Relaxed structures from a DFT study of BuSH adsorbed on bare TiN(100)

They can include metastable forms and reference structures, such as a clean host or a free molecule. Learned potentials proposed many of the starting structures, and made any amorphous part.

A slab (C4H10N52STi52), relaxed in r2SCAN+rVV10 with the first 52 atoms held:
119
Lattice="10.77 0 0 0 10.77 0 0 0 27" pbc="T T F"
N 0 0 5
Ti 2.071 0.414 5
N 4.142 0.828 5
Ti 6.213 1.243 5
N 8.285 1.657 5
Ti 10.356 2.071 5
N 1.657 2.485 5
Ti 3.728 2.9 5
N 5.799 3.314 5
Ti 7.87 3.728 5
N 9.941 4.142 5
Ti 1.243 4.557 5
N 3.314 4.971 5
Ti 5.385 5.385 5
N 7.456 5.799 5
Ti 9.527 6.213 5
N 0.828 6.628 5
Ti 2.9 7.042 5
N 4.971 7.456 5
Ti 7.042 7.87 5
N 9.113 8.285 5
Ti 0.414 8.699 5
N 2.485 9.113 5
Ti 4.557 9.527 5
N 6.628 9.941 5
Ti 8.699 10.356 5
Ti 0 0 7.112
N 2.071 0.414 7.112
Ti 4.142 0.828 7.112
N 6.213 1.243 7.112
Ti 8.285 1.657 7.112
N 10.356 2.071 7.112
Ti 1.657 2.485 7.112
N 3.728 2.9 7.112
Ti 5.799 3.314 7.112
N 7.87 3.728 7.112
Ti 9.941 4.142 7.112
N 1.243 4.557 7.112
Ti 3.314 4.971 7.112
N 5.385 5.385 7.112
Ti 7.456 5.799 7.112
N 9.527 6.213 7.112
Ti 0.828 6.628 7.112
N 2.9 7.042 7.112
Ti 4.971 7.456 7.112
N 7.042 7.87 7.112
Ti 9.113 8.285 7.112
N 0.414 8.699 7.112
Ti 2.485 9.113 7.112
N 4.557 9.527 7.112
Ti 6.628 9.941 7.112
N 8.699 10.356 7.112
Ti 2.07 0.415 9.224
N 4.142 0.827 9.238
Ti 6.213 1.243 9.22
N 8.285 1.655 9.238
Ti 10.357 2.067 9.221
N 1.656 2.485 9.237
Ti 3.727 2.899 9.222
N 5.8 3.314 9.238
Ti 7.871 3.731 9.218
N 9.941 4.145 9.24
Ti 1.242 4.555 9.222
N 3.313 4.971 9.239
Ti 5.384 5.385 9.221
N 7.457 5.801 9.24
Ti 9.525 6.23 9.232
N 0.827 6.627 9.24
Ti 2.896 7.04 9.218
N 4.973 7.456 9.241
Ti 7.059 7.872 9.233
N 9.113 8.285 9.237
Ti 0.398 8.697 9.234
N 2.483 9.112 9.239
Ti 4.559 9.527 9.217
N 6.629 9.941 9.239
Ti 8.702 10.341 9.232
N 0 10.768 9.232
Ti 0.003 0.004 11.224
Ti 4.142 0.827 11.228
Ti 8.283 1.661 11.224
Ti 1.655 2.488 11.232
Ti 5.799 3.312 11.229
Ti 9.941 4.142 11.228
Ti 3.316 4.971 11.23
Ti 7.453 5.793 11.229
Ti 0.833 6.623 11.231
Ti 4.968 7.456 11.228
Ti 2.489 9.11 11.226
Ti 6.621 9.943 11.227
Ti 9.117 8.285 11.305
N 2.074 0.413 11.381
N 6.213 1.243 11.386
N 10.356 2.071 11.381
N 3.729 2.899 11.385
N 7.869 3.727 11.385
N 1.244 4.555 11.385
N 5.384 5.383 11.384
N 9.53 6.2 11.379
N 2.901 7.04 11.384
N 7.03 7.868 11.381
N 0.429 8.699 11.374
N 4.556 9.528 11.384
N 8.697 10.367 11.374
H 0.249 10.33 13.617
H 1.646 1.612 13.839
S 9.198 8.216 13.992
H 8.473 10.503 13.951
H 9.894 1.75 14.069
H 7.906 7.915 14.222
C 9.14 9.939 14.607
C 10.536 10.54 14.585
C 10.522 1.274 14.832
C 1.148 1.879 14.779
H 1.118 2.967 14.854
H 0.401 10.036 15.322
H 1.779 1.501 15.587
H 8.737 9.927 15.621
H 10.057 1.482 15.801

A slab (C4H10N52STi52), relaxed in r2SCAN+rVV10 with the first 52 atoms held:
119
Lattice="10.77 0 0 0 10.77 0 0 0 27" pbc="T T F"
N 0 0 5
Ti 2.071 0.414 5
N 4.142 0.828 5
Ti 6.213 1.243 5
N 8.285 1.657 5
Ti 10.356 2.071 5
N 1.657 2.485 5
Ti 3.728 2.9 5
N 5.799 3.314 5
Ti 7.87 3.728 5
N 9.941 4.142 5
Ti 1.243 4.557 5
N 3.314 4.971 5
Ti 5.385 5.385 5
N 7.456 5.799 5
Ti 9.527 6.213 5
N 0.828 6.628 5
Ti 2.9 7.042 5
N 4.971 7.456 5
Ti 7.042 7.87 5
N 9.113 8.285 5
Ti 0.414 8.699 5
N 2.485 9.113 5
Ti 4.557 9.527 5
N 6.628 9.941 5
Ti 8.699 10.356 5
Ti 0 0 7.112
N 2.071 0.414 7.112
Ti 4.142 0.828 7.112
N 6.213 1.243 7.112
Ti 8.285 1.657 7.112
N 10.356 2.071 7.112
Ti 1.657 2.485 7.112
N 3.728 2.9 7.112
Ti 5.799 3.314 7.112
N 7.87 3.728 7.112
Ti 9.941 4.142 7.112
N 1.243 4.557 7.112
Ti 3.314 4.971 7.112
N 5.385 5.385 7.112
Ti 7.456 5.799 7.112
N 9.527 6.213 7.112
Ti 0.828 6.628 7.112
N 2.9 7.042 7.112
Ti 4.971 7.456 7.112
N 7.042 7.87 7.112
Ti 9.113 8.285 7.112
N 0.414 8.699 7.112
Ti 2.485 9.113 7.112
N 4.557 9.527 7.112
Ti 6.628 9.941 7.112
N 8.699 10.356 7.112
Ti 2.072 0.413 9.221
N 4.142 0.828 9.239
Ti 6.214 1.244 9.219
N 8.286 1.654 9.24
Ti 10.356 2.069 9.219
N 1.656 2.485 9.238
Ti 3.728 2.901 9.221
N 5.8 3.314 9.238
Ti 7.87 3.731 9.218
N 9.941 4.145 9.24
Ti 1.242 4.557 9.222
N 3.313 4.972 9.238
Ti 5.383 5.386 9.222
N 7.457 5.8 9.237
Ti 9.526 6.229 9.23
N 0.827 6.628 9.241
Ti 2.897 7.042 9.221
N 4.973 7.457 9.235
Ti 7.057 7.873 9.232
N 9.113 8.285 9.237
Ti 0.398 8.695 9.235
N 2.482 9.112 9.241
Ti 4.559 9.527 9.22
N 6.629 9.942 9.236
Ti 8.702 10.34 9.231
N 0 10.768 9.24
Ti 0.003 0.005 11.228
Ti 4.14 0.829 11.229
Ti 8.286 1.661 11.228
Ti 1.657 2.488 11.229
Ti 5.801 3.31 11.228
Ti 9.941 4.141 11.228
Ti 3.315 4.972 11.23
Ti 7.454 5.793 11.224
Ti 0.832 6.625 11.233
Ti 4.968 7.458 11.225
Ti 2.486 9.113 11.23
Ti 6.624 9.948 11.222
Ti 9.112 8.277 11.304
N 2.072 0.416 11.384
N 6.212 1.245 11.383
N 10.357 2.071 11.385
N 3.729 2.9 11.386
N 7.87 3.727 11.385
N 1.244 4.555 11.384
N 5.385 5.386 11.379
N 9.53 6.199 11.372
N 2.9 7.041 11.387
N 7.029 7.869 11.367
N 0.426 8.703 11.388
N 4.556 9.529 11.387
N 8.695 10.366 11.38
H 7.035 6.45 13.781
H 4.89 7.689 13.848
H 6.905 9.04 13.843
H 4.847 5.166 14.029
S 9.166 8.24 13.998
H 9.524 9.525 14.183
C 7.437 8.416 14.567
C 6.776 7.05 14.664
C 5.258 7.162 14.743
C 4.571 5.811 14.868
H 3.484 5.918 14.87
H 7.166 6.507 15.53
H 7.44 8.92 15.534
H 4.98 7.808 15.584
H 4.861 5.305 15.792

A slab (C4H10N52STi52), relaxed in r2SCAN+rVV10 with the first 52 atoms held:
119
Lattice="10.77 0 0 0 10.77 0 0 0 27" pbc="T T F"
N 0 0 5
Ti 2.071 0.414 5
N 4.142 0.828 5
Ti 6.213 1.243 5
N 8.285 1.657 5
Ti 10.356 2.071 5
N 1.657 2.485 5
Ti 3.728 2.9 5
N 5.799 3.314 5
Ti 7.87 3.728 5
N 9.941 4.142 5
Ti 1.243 4.557 5
N 3.314 4.971 5
Ti 5.385 5.385 5
N 7.456 5.799 5
Ti 9.527 6.213 5
N 0.828 6.628 5
Ti 2.9 7.042 5
N 4.971 7.456 5
Ti 7.042 7.87 5
N 9.113 8.285 5
Ti 0.414 8.699 5
N 2.485 9.113 5
Ti 4.557 9.527 5
N 6.628 9.941 5
Ti 8.699 10.356 5
Ti 0 0 7.112
N 2.071 0.414 7.112
Ti 4.142 0.828 7.112
N 6.213 1.243 7.112
Ti 8.285 1.657 7.112
N 10.356 2.071 7.112
Ti 1.657 2.485 7.112
N 3.728 2.9 7.112
Ti 5.799 3.314 7.112
N 7.87 3.728 7.112
Ti 9.941 4.142 7.112
N 1.243 4.557 7.112
Ti 3.314 4.971 7.112
N 5.385 5.385 7.112
Ti 7.456 5.799 7.112
N 9.527 6.213 7.112
Ti 0.828 6.628 7.112
N 2.9 7.042 7.112
Ti 4.971 7.456 7.112
N 7.042 7.87 7.112
Ti 9.113 8.285 7.112
N 0.414 8.699 7.112
Ti 2.485 9.113 7.112
N 4.557 9.527 7.112
Ti 6.628 9.941 7.112
N 8.699 10.356 7.112
Ti 2.071 0.413 9.221
N 4.142 0.828 9.239
Ti 6.214 1.245 9.221
N 8.285 1.654 9.24
Ti 10.356 2.067 9.218
N 1.656 2.485 9.238
Ti 3.729 2.9 9.222
N 5.8 3.314 9.237
Ti 7.869 3.732 9.222
N 9.941 4.144 9.239
Ti 1.242 4.556 9.219
N 3.314 4.972 9.238
Ti 5.386 5.385 9.223
N 7.456 5.801 9.232
Ti 9.523 6.229 9.231
N 0.827 6.628 9.24
Ti 2.897 7.043 9.217
N 4.973 7.458 9.238
Ti 7.058 7.872 9.235
N 9.113 8.284 9.237
Ti 0.397 8.696 9.236
N 2.482 9.112 9.24
Ti 4.558 9.529 9.218
N 6.629 9.942 9.24
Ti 8.702 10.339 9.231
N 0 10.768 9.241
Ti 0.002 0.005 11.232
Ti 4.141 0.828 11.23
Ti 8.286 1.658 11.228
Ti 1.656 2.487 11.229
Ti 5.799 3.313 11.231
Ti 9.944 4.139 11.226
Ti 3.314 4.971 11.228
Ti 7.454 5.798 11.224
Ti 0.835 6.623 11.228
Ti 4.967 7.458 11.224
Ti 2.486 9.112 11.23
Ti 6.623 9.949 11.227
Ti 9.113 8.284 11.306
N 2.072 0.416 11.383
N 6.213 1.244 11.385
N 10.357 2.072 11.384
N 3.728 2.9 11.386
N 7.872 3.728 11.381
N 1.244 4.555 11.384
N 5.384 5.385 11.38
N 9.534 6.202 11.372
N 2.901 7.041 11.386
N 7.029 7.868 11.38
N 0.428 8.701 11.386
N 4.556 9.529 11.387
N 8.695 10.37 11.371
H 7.945 5.865 13.592
H 6.592 3.761 13.836
H 6.831 8.148 14.026
S 9.154 8.453 13.979
H 5.5 6.044 14.065
H 9.985 7.463 14.361
C 7.576 6.199 14.574
C 7.62 7.714 14.647
H 5.128 3.736 14.836
C 6.147 4.12 14.772
C 6.179 5.641 14.825
H 8.287 5.774 15.292
H 6.727 3.679 15.586
H 7.487 8.063 15.672
H 5.812 5.992 15.796

A slab (C4H10N52STi52), relaxed in r2SCAN+rVV10 with the first 52 atoms held:
119
Lattice="10.77 0 0 0 10.77 0 0 0 27" pbc="T T F"
N 0 0 5
Ti 2.071 0.414 5
N 4.142 0.828 5
Ti 6.213 1.243 5
N 8.285 1.657 5
Ti 10.356 2.071 5
N 1.657 2.485 5
Ti 3.728 2.9 5
N 5.799 3.314 5
Ti 7.87 3.728 5
N 9.941 4.142 5
Ti 1.243 4.557 5
N 3.314 4.971 5
Ti 5.385 5.385 5
N 7.456 5.799 5
Ti 9.527 6.213 5
N 0.828 6.628 5
Ti 2.9 7.042 5
N 4.971 7.456 5
Ti 7.042 7.87 5
N 9.113 8.285 5
Ti 0.414 8.699 5
N 2.485 9.113 5
Ti 4.557 9.527 5
N 6.628 9.941 5
Ti 8.699 10.356 5
Ti 0 0 7.112
N 2.071 0.414 7.112
Ti 4.142 0.828 7.112
N 6.213 1.243 7.112
Ti 8.285 1.657 7.112
N 10.356 2.071 7.112
Ti 1.657 2.485 7.112
N 3.728 2.9 7.112
Ti 5.799 3.314 7.112
N 7.87 3.728 7.112
Ti 9.941 4.142 7.112
N 1.243 4.557 7.112
Ti 3.314 4.971 7.112
N 5.385 5.385 7.112
Ti 7.456 5.799 7.112
N 9.527 6.213 7.112
Ti 0.828 6.628 7.112
N 2.9 7.042 7.112
Ti 4.971 7.456 7.112
N 7.042 7.87 7.112
Ti 9.113 8.285 7.112
N 0.414 8.699 7.112
Ti 2.485 9.113 7.112
N 4.557 9.527 7.112
Ti 6.628 9.941 7.112
N 8.699 10.356 7.112
Ti 2.072 0.414 9.221
N 4.142 0.828 9.238
Ti 6.214 1.243 9.222
N 8.286 1.654 9.239
Ti 10.356 2.068 9.219
N 1.656 2.485 9.238
Ti 3.728 2.9 9.22
N 5.8 3.314 9.238
Ti 7.87 3.731 9.218
N 9.941 4.145 9.239
Ti 1.242 4.556 9.221
N 3.313 4.972 9.238
Ti 5.384 5.385 9.22
N 7.457 5.8 9.24
Ti 9.525 6.229 9.23
N 0.827 6.628 9.242
Ti 2.896 7.042 9.219
N 4.974 7.457 9.235
Ti 7.06 7.872 9.234
N 9.114 8.285 9.238
Ti 0.397 8.695 9.235
N 2.482 9.112 9.241
Ti 4.559 9.527 9.218
N 6.629 9.941 9.234
Ti 8.702 10.341 9.23
N 0 10.768 9.241
Ti 0.004 0.004 11.229
Ti 4.139 0.829 11.228
Ti 8.287 1.661 11.227
Ti 1.656 2.487 11.229
Ti 5.8 3.312 11.23
Ti 9.941 4.141 11.228
Ti 3.315 4.971 11.229
Ti 7.454 5.791 11.229
Ti 0.832 6.624 11.232
Ti 4.969 7.455 11.222
Ti 2.487 9.113 11.23
Ti 6.621 9.947 11.221
Ti 9.11 8.277 11.308
N 2.073 0.416 11.386
N 6.212 1.243 11.387
N 10.356 2.071 11.385
N 3.728 2.9 11.384
N 7.869 3.727 11.384
N 1.244 4.555 11.383
N 5.384 5.384 11.384
N 9.529 6.2 11.371
N 2.9 7.04 11.384
N 7.029 7.868 11.373
N 0.426 8.703 11.384
N 4.556 9.527 11.378
N 8.696 10.367 11.375
H 6.345 7.943 13.818
H 7.685 10.142 13.832
H 3.834 8.109 14.041
S 9.13 8.239 14.004
H 5.25 10.178 14.058
H 10.144 9.108 14.186
C 7.785 9.341 14.573
C 6.49 8.554 14.718
C 5.285 9.472 14.897
C 3.975 8.699 14.953
H 3.12 9.371 15.046
H 8.084 9.787 15.524
H 6.57 7.86 15.561
H 3.955 8.007 15.799
H 5.409 10.074 15.804

A slab (C4H10N52STi52), relaxed in rev-vdW-DF2 with the first 52 atoms held:
119
Lattice="10.7851 0 0 0 10.7851 0 0 0 27.0378" pbc="T T F"
N 0 0 5.007
Ti 2.074 0.415 5.007
N 4.148 0.829 5.007
Ti 6.222 1.245 5.007
N 8.297 1.659 5.007
Ti 10.37 2.074 5.007
N 1.659 2.489 5.007
Ti 3.733 2.904 5.007
N 5.807 3.319 5.007
Ti 7.881 3.733 5.007
N 9.955 4.148 5.007
Ti 1.245 4.563 5.007
N 3.319 4.978 5.007
Ti 5.393 5.393 5.007
N 7.466 5.807 5.007
Ti 9.54 6.222 5.007
N 0.829 6.637 5.007
Ti 2.904 7.052 5.007
N 4.978 7.466 5.007
Ti 7.052 7.881 5.007
N 9.126 8.297 5.007
Ti 0.415 8.711 5.007
N 2.489 9.126 5.007
Ti 4.563 9.54 5.007
N 6.637 9.955 5.007
Ti 8.711 10.37 5.007
Ti 0 0 7.122
N 2.074 0.415 7.122
Ti 4.148 0.829 7.122
N 6.222 1.245 7.122
Ti 8.297 1.659 7.122
N 10.37 2.074 7.122
Ti 1.659 2.489 7.122
N 3.733 2.904 7.122
Ti 5.807 3.319 7.122
N 7.881 3.733 7.122
Ti 9.955 4.148 7.122
N 1.245 4.563 7.122
Ti 3.319 4.978 7.122
N 5.393 5.393 7.122
Ti 7.466 5.807 7.122
N 9.54 6.222 7.122
Ti 0.829 6.637 7.122
N 2.904 7.052 7.122
Ti 4.978 7.466 7.122
N 7.052 7.881 7.122
Ti 9.126 8.297 7.122
N 0.415 8.711 7.122
Ti 2.489 9.126 7.122
N 4.563 9.54 7.122
Ti 6.637 9.955 7.122
N 8.711 10.37 7.122
Ti 2.074 0.415 9.232
Ti 6.222 1.245 9.229
Ti 10.371 2.071 9.23
N 1.659 2.489 9.25
Ti 3.733 2.903 9.23
Ti 7.882 3.736 9.227
Ti 1.244 4.562 9.231
Ti 5.392 5.392 9.23
Ti 9.538 6.239 9.241
Ti 2.901 7.051 9.227
Ti 7.069 7.884 9.242
N 9.125 8.296 9.247
Ti 0.398 8.708 9.244
Ti 4.565 9.54 9.227
Ti 8.714 10.355 9.242
N 0 10.784 9.246
N 4.148 0.828 9.252
N 8.297 1.657 9.251
N 5.808 3.318 9.252
N 9.955 4.151 9.254
N 3.318 4.978 9.252
N 7.467 5.808 9.254
N 0.828 6.637 9.254
N 4.981 7.467 9.254
N 2.486 9.124 9.252
N 6.638 9.955 9.253
Ti 0.004 0.004 11.238
Ti 4.148 0.828 11.243
Ti 8.295 1.662 11.239
Ti 1.659 2.491 11.244
Ti 5.807 3.316 11.244
Ti 9.955 4.148 11.244
Ti 3.321 4.978 11.244
Ti 7.463 5.801 11.243
Ti 0.835 6.632 11.246
Ti 4.976 7.466 11.244
Ti 2.492 9.123 11.241
Ti 6.631 9.957 11.242
Ti 9.129 8.297 11.316
N 2.077 0.414 11.397
N 6.222 1.245 11.4
N 10.371 2.074 11.399
N 3.734 2.903 11.399
N 7.88 3.732 11.399
N 1.246 4.561 11.399
N 5.391 5.39 11.398
N 9.544 6.209 11.394
N 2.905 7.05 11.398
N 7.041 7.879 11.396
N 0.429 8.711 11.39
N 4.563 9.541 11.398
N 8.709 10.381 11.391
H 0.281 10.315 13.667
H 1.729 1.58 13.985
S 9.206 8.197 14.002
H 8.514 10.511 13.99
H 9.989 1.736 14.203
H 7.896 7.917 14.227
C 9.172 9.921 14.647
C 10.582 10.497 14.65
C 1.231 1.785 14.949
C 10.601 1.21 14.957
H 1.226 2.873 15.106
H 0.425 9.949 15.375
H 1.854 1.331 15.735
H 8.754 9.898 15.664
H 10.124 1.391 15.936

A slab (C4H10N52STi52), relaxed in vdW-DF2 with the first 52 atoms held:
119
Lattice="11.0371 0 0 0 11.0371 0 0 0 27.6696" pbc="T T F"
N 0 0 5.124
Ti 2.122 0.424 5.124
N 4.245 0.849 5.124
Ti 6.367 1.274 5.124
N 8.491 1.698 5.124
Ti 10.613 2.122 5.124
N 1.698 2.547 5.124
Ti 3.821 2.972 5.124
N 5.943 3.396 5.124
Ti 8.065 3.821 5.124
N 10.188 4.245 5.124
Ti 1.274 4.67 5.124
N 3.396 5.094 5.124
Ti 5.519 5.519 5.124
N 7.641 5.943 5.124
Ti 9.763 6.367 5.124
N 0.849 6.792 5.124
Ti 2.972 7.217 5.124
N 5.094 7.641 5.124
Ti 7.217 8.065 5.124
N 9.339 8.491 5.124
Ti 0.424 8.915 5.124
N 2.547 9.339 5.124
Ti 4.67 9.763 5.124
N 6.792 10.188 5.124
Ti 8.915 10.613 5.124
Ti 0 0 7.288
N 2.122 0.424 7.288
Ti 4.245 0.849 7.288
N 6.367 1.274 7.288
Ti 8.491 1.698 7.288
N 10.613 2.122 7.288
Ti 1.698 2.547 7.288
N 3.821 2.972 7.288
Ti 5.943 3.396 7.288
N 8.065 3.821 7.288
Ti 10.188 4.245 7.288
N 1.274 4.67 7.288
Ti 3.396 5.094 7.288
N 5.519 5.519 7.288
Ti 7.641 5.943 7.288
N 9.763 6.367 7.288
Ti 0.849 6.792 7.288
N 2.972 7.217 7.288
Ti 5.094 7.641 7.288
N 7.217 8.065 7.288
Ti 9.339 8.491 7.288
N 0.424 8.915 7.288
Ti 2.547 9.339 7.288
N 4.67 9.763 7.288
Ti 6.792 10.188 7.288
N 8.915 10.613 7.288
Ti 2.123 0.424 9.45
Ti 6.368 1.274 9.446
Ti 10.613 2.119 9.447
Ti 3.821 2.971 9.448
Ti 8.066 3.824 9.444
Ti 1.273 4.668 9.448
Ti 5.517 5.519 9.447
Ti 2.968 7.215 9.444
Ti 4.673 9.763 9.444
N 4.245 0.848 9.479
N 8.491 1.696 9.479
N 1.697 2.547 9.476
N 5.944 3.396 9.479
N 10.187 4.248 9.482
N 3.396 5.095 9.479
N 7.641 5.944 9.481
Ti 9.761 6.388 9.463
N 0.848 6.792 9.481
N 5.097 7.642 9.482
Ti 7.238 8.068 9.464
N 9.338 8.49 9.476
Ti 0.403 8.911 9.465
N 2.545 9.337 9.479
N 6.793 10.188 9.48
Ti 8.918 10.593 9.464
N 0 11.036 9.472
Ti 0.008 0.008 11.504
Ti 4.242 0.848 11.514
Ti 8.489 1.701 11.509
Ti 1.698 2.553 11.512
Ti 5.943 3.392 11.515
Ti 10.187 4.245 11.515
Ti 3.401 5.095 11.515
Ti 7.635 5.933 11.514
Ti 0.857 6.785 11.515
Ti 5.093 7.642 11.515
Ti 2.551 9.334 11.51
Ti 6.782 10.192 11.512
Ti 9.341 8.49 11.595
N 0.44 8.916 11.647
N 2.124 0.425 11.653
N 6.367 1.274 11.654
N 10.614 2.122 11.658
N 3.821 2.971 11.653
N 8.064 3.819 11.654
N 1.276 4.668 11.654
N 5.518 5.516 11.653
N 9.767 6.353 11.65
N 2.974 7.215 11.653
N 7.204 8.063 11.652
N 4.669 9.764 11.653
N 8.913 10.625 11.65
H 0.289 10.53 14.098
S 9.415 8.38 14.401
H 8.785 10.732 14.419
H 1.798 1.543 14.487
H 8.104 8.133 14.632
H 10.315 1.707 14.714
C 9.425 10.132 15.067
C 10.859 10.681 15.082
C 10.911 1.144 15.442
C 1.313 1.695 15.457
H 1.324 2.765 15.676
H 0.432 10.104 15.787
H 9.006 10.104 16.073
H 1.922 1.189 16.211
H 10.445 1.3 16.422
